Relaxed surfaces of La2Mo3O12 (P-421m)

Miller indices refer to the conventional cell with roughly a = 7.6 Å, c = 10.9 Å. A slab's termination, or an adsorbate's site, needn't be the most stable one. Unless it was free, the lattice is the bulk crystal's, which may come from another functional.

A (201) slab (12 La, 18 Mo and 72 O atoms), relaxed in r2SCAN with the first 38 atoms held:
102
Lattice="7.67 0 0 0 23.2576 0 0 0 27.8732" pbc="T T F"
O 6.674 16.565 11.869
O 3.513 9.603 11.975
O 7.348 7.331 12.278
O 2.839 0.369 12.384
La 5.301 22.96 12.649
O 1.734 4.768 12.812
O 5.936 4.735 12.907
O 4.157 20.89 12.952
O 0.05 23.24 13.03
Mo 6.058 12.25 13.124
O 2.435 18.604 13.296
O 7.62 11.49 13.377
O 5.357 1.999 13.51
La 2.369 11.034 13.501
O 6.148 13.931 13.616
Mo 1.612 0.419 13.701
O 0.996 15.908 13.75
Mo 0 7.835 13.937
O 5.235 18.392 13.903
Mo 3.835 19.463 13.937
O 1.4 8.906 13.97
O 4.831 11.39 14.123
Mo 5.447 3.621 14.172
O 2.313 13.367 14.257
O 1.522 2.042 14.363
La 6.204 16.264 14.372
O 3.785 15.808 14.497
O 6.27 8.694 14.578
Mo 2.223 15.048 14.749
O 3.885 4.058 14.843
O 0.322 6.408 14.921
O 2.101 22.563 14.967
O 5.569 22.53 15.061
La 1.466 4.338 15.224
O 6.674 3.672 15.489
O 3.513 19.967 15.596
O 7.348 17.695 15.898
O 2.839 10.733 16.004
O 5.444 1.82 7.861
O 7.247 20.698 8.551
O 2.992 13.234 8.874
La 5.342 12.653 9.175
O 0.102 12.815 9.194
O 4.452 10.556 9.311
O 5.9 17.57 9.317
Mo 6.042 1.871 9.455
O 0.036 1.214 9.558
O 2.457 8.546 9.57
O 5.347 14.858 9.878
La 2.356 0.751 10.02
O 6.031 3.552 9.997
Mo 1.615 13.342 9.981
Mo 0.121 20.8 10.15
O 0.804 5.421 10.202
O 5.156 7.891 10.196
O 1.568 21.902 10.171
Mo 3.877 9.142 10.281
O 4.852 0.883 10.453
O 1.436 15.019 10.517
Mo 5.415 16.513 10.548
O 2.285 2.976 10.622
O 0.619 19.166 10.726
O 3.674 5.483 10.815
La 6.136 5.878 10.793
Mo 2.133 4.694 11.103
O 6.497 21.505 11.144
O 3.802 16.969 11.153
O 5.567 12.18 11.437
O 1.984 12.329 11.37
La 1.448 17.208 11.62
La 5.283 10.09 16.253
O 1.732 15.118 16.436
O 5.819 14.969 16.503
O 2.662 5.793 16.729
O 7.637 10.329 16.72
Mo 5.968 22.604 16.771
O 4.454 8.132 17.148
La 2.301 21.42 17.081
O 7.509 21.815 17.059
O 6.12 1.064 17.251
Mo 1.58 10.785 17.325
O 1.017 3.157 17.42
O 5.271 12.28 17.356
Mo 0.042 18.156 17.592
O 5.403 5.396 17.703
Mo 3.956 6.498 17.723
O 1.321 19.407 17.677
O 4.639 21.877 17.671
O 2.196 0.489 17.877
La 6.191 3.289 17.853
Mo 5.45 13.956 17.892
O 1.512 12.44 17.995
O 3.871 2.827 18.315
O 6.292 18.752 18.303
Mo 2.207 2.169 18.418
O 2.065 9.728 18.556
O 0.617 16.742 18.563
O 3.937 14.483 18.679
La 1.507 14.645 18.699
O 6.827 14.064 18.999
O 3.412 6.6 19.322
O 1.609 2.22 20.012

A (001) slab (4 La, 6 Mo and 24 O atoms), relaxed in r2SCAN:
34
Lattice="7.67 0 0 0 7.67 0 0 0 26.9397" pbc="T T F"
O 6.112 2.277 7.822
O 1.558 5.393 7.822
Mo 6.071 2.236 9.511
Mo 1.599 5.434 9.511
O 4.819 0.984 10.007
O 2.851 6.686 10.007
O 0.013 1.728 10.095
O 2.107 3.822 10.095
O 5.563 3.848 10.095
O 7.657 5.942 10.095
La 2.364 1.471 10.596
La 5.306 6.199 10.596
O 1.39 0.377 12.452
O 3.458 2.445 12.452
O 4.212 5.225 12.452
O 6.28 7.293 12.452
Mo 0 0 13.47
Mo 3.835 3.835 13.47
O 7.293 1.39 14.488
O 5.225 3.458 14.488
O 2.445 4.212 14.488
O 0.377 6.28 14.488
La 6.199 2.364 16.344
La 1.471 5.306 16.344
O 5.942 0.013 16.844
O 3.848 2.107 16.844
O 3.822 5.563 16.844
O 1.728 7.657 16.844
O 0.984 2.851 16.933
O 6.686 4.819 16.933
Mo 2.236 1.599 17.429
Mo 5.434 6.071 17.429
O 2.277 1.558 19.118
O 5.393 6.112 19.118

A (102) slab (12 La, 18 Mo and 72 O atoms), relaxed in r2SCAN with the first 72 atoms held:
102
Lattice="7.67 0 0 0 18.8636 0 0 0 33.296" pbc="T T F"
La 5.301 6.871 12.029
O 2.839 7.568 12.196
O 6.674 14.718 12.173
O 2.313 10.728 12.284
La 1.466 15.415 12.34
O 0.05 6.88 12.502
O 3.513 2.727 12.715
Mo 0 0.152 13.3
Mo 1.612 6.851 13.302
O 0.996 13.097 13.332
O 0.322 17.282 13.284
O 2.101 5.212 13.695
Mo 2.223 11.819 13.654
O 5.569 5.131 13.753
O 1.4 1.009 13.944
O 3.785 12.586 13.885
La 6.204 13.031 14.046
O 5.357 8.253 14.055
O 6.27 0.485 14.319
O 2.435 15.563 14.513
La 2.369 3.018 14.786
O 1.522 7.796 14.777
O 7.62 3.463 14.947
O 5.235 15.04 14.888
O 5.936 10.837 15.137
O 1.734 10.918 15.079
Mo 6.058 4.23 15.178
O 4.831 2.951 15.5
Mo 5.447 9.198 15.53
Mo 3.835 15.897 15.532
O 4.157 17.63 15.549
O 7.348 13.322 16.118
O 3.885 9.169 16.331
La 5.301 0.634 16.493
O 6.148 5.321 16.548
O 6.674 8.481 16.636
O 2.839 1.331 16.66
O 2.313 4.49 16.748
La 1.466 9.177 16.803
O 0.05 0.643 16.965
O 3.513 15.353 17.178
O 0.322 11.045 17.747
Mo 1.612 0.614 17.766
O 0.996 6.86 17.796
Mo 0 12.778 17.764
Mo 2.223 5.582 18.118
O 2.101 17.838 18.159
O 5.569 17.757 18.217
O 3.785 6.349 18.349
O 1.4 13.635 18.408
O 5.357 2.015 18.519
La 6.204 6.793 18.51
O 6.27 13.112 18.783
O 2.435 9.326 18.977
O 1.522 1.559 19.241
La 2.369 15.644 19.25
O 5.235 8.803 19.352
O 7.62 16.089 19.411
O 1.734 4.681 19.543
O 5.936 4.6 19.601
Mo 6.058 16.856 19.642
Mo 5.447 2.961 19.994
Mo 3.835 9.66 19.996
O 4.157 11.393 20.012
O 4.831 15.578 19.964
O 7.348 7.085 20.581
O 3.885 2.932 20.794
La 5.301 13.26 20.956
O 6.148 17.947 21.012
O 6.674 2.243 21.1
O 2.839 13.957 21.123
La 1.466 2.94 21.267
O 1.949 16.92 7.593
O 0.22 18.694 8.966
Mo 1.739 17.721 9.068
O 3.286 18.546 9.467
O 5.668 16.14 9.769
La 5.725 18.821 9.973
O 2.428 3.41 10.213
O 4.96 2.139 10.259
O 1.423 16.486 10.359
Mo 3.881 3.311 11.073
O 4.639 4.988 11.063
Mo 5.358 15.777 11.437
O 7.29 0.682 11.667
O 3.791 14.992 11.685
O 5.304 17.418 12.054
O 1.469 11.257 21.242
O 3.455 9.129 21.629
O 7.626 13.683 21.611
Mo 1.523 12.898 21.859
O 0.804 4.823 22.233
Mo 0.046 6.501 22.223
O 5.258 12.189 22.937
O 1.125 7.672 23.037
O 6.263 6.401 23.083
La 1.89 9.854 23.323
O 1.833 12.535 23.527
O 7.121 10.129 23.829
Mo 5.574 10.954 24.228
O 4.055 9.981 24.33
O 5.784 11.756 25.703
